Relaxed surfaces of CSc2I2 (P-3m1)

Miller indices refer to the conventional cell with roughly a = 3.7 Å, c = 10.1 Å. A slab's termination, or an adsorbate's site, needn't be the most stable one. Unless it was free, the lattice is the bulk crystal's, which may come from another functional.

A (0001) slab (2 C, 4 I and 4 Sc atoms), relaxed in r2SCAN+D4:
10
Lattice="3.652 0 0 -1.826 3.1627 0 0 0 31.4366" pbc="T T F"
I 0 2.108 7.45
Sc 1.826 1.054 9.486
C 0 0 10.665
Sc 0 2.108 11.844
I 1.826 1.054 13.879
I 0 2.108 17.557
Sc 1.826 1.054 19.593
C 0 0 20.772
Sc 0 2.108 21.951
I 1.826 1.054 23.987

A (01-13) slab (6 C, 12 I and 12 Sc atoms), relaxed in r2SCAN+D4:
30
Lattice="3.652 0 0 -1.826 13.8632 0 0 0 27.7553" pbc="T T F"
I 0 3.631 7.049
I 1.826 10.85 7.027
Sc 0 12.739 8.184
Sc 1.826 1.816 8.344
C 0 0.338 8.474
I 1.826 5.847 9.639
Sc 0 3.77 10.521
Sc 0 0.601 10.608
C 1.826 2.264 10.605
I 0 12.043 10.911
I 0 8.079 11.96
Sc 1.826 5.905 12.683
C 0 4.339 12.78
Sc 1.826 2.725 12.854
I 0 0.464 13.49
I 1.826 10.359 14.266
Sc 0 8.098 14.901
C 1.826 6.485 14.975
Sc 0 4.918 15.073
I 1.826 2.744 15.795
I 0 12.643 16.845
Sc 1.826 10.223 17.147
Sc 1.826 7.053 17.234
C 0 8.559 17.151
I 0 4.976 18.117
C 1.826 10.485 19.282
Sc 0 9.007 19.411
Sc 0 11.948 19.571
I 1.826 7.192 20.706
I 1.826 13.837 20.728

A (01-11) slab (5 C, 10 I and 10 Sc atoms), relaxed in r2SCAN+D4:
25
Lattice="3.652 0 0 -1.826 10.5907 0 0 0 29.0783" pbc="T T F"
I 1.826 8.37 6.192
Sc 0 9.563 8.053
C 0 0.169 8.949
I 0 3.756 9.121
Sc 1.826 1.553 9.472
I 0 7.759 10.216
Sc 1.826 10.067 10.984
C 1.826 0.982 11.701
Sc 0 2.376 12.275
I 1.826 4.643 12.427
I 1.826 8.701 13.534
Sc 1.826 0.417 13.92
C 0 1.889 14.539
Sc 1.826 3.361 15.158
I 0 5.668 15.544
I 0 9.726 16.651
Sc 0 1.402 16.803
C 1.826 2.796 17.377
Sc 0 4.302 18.094
I 1.826 6.609 18.862
Sc 1.826 2.225 19.606
I 0 0.022 19.958
C 0 3.609 20.129
Sc 1.826 4.805 21.026
I 0 5.998 22.886
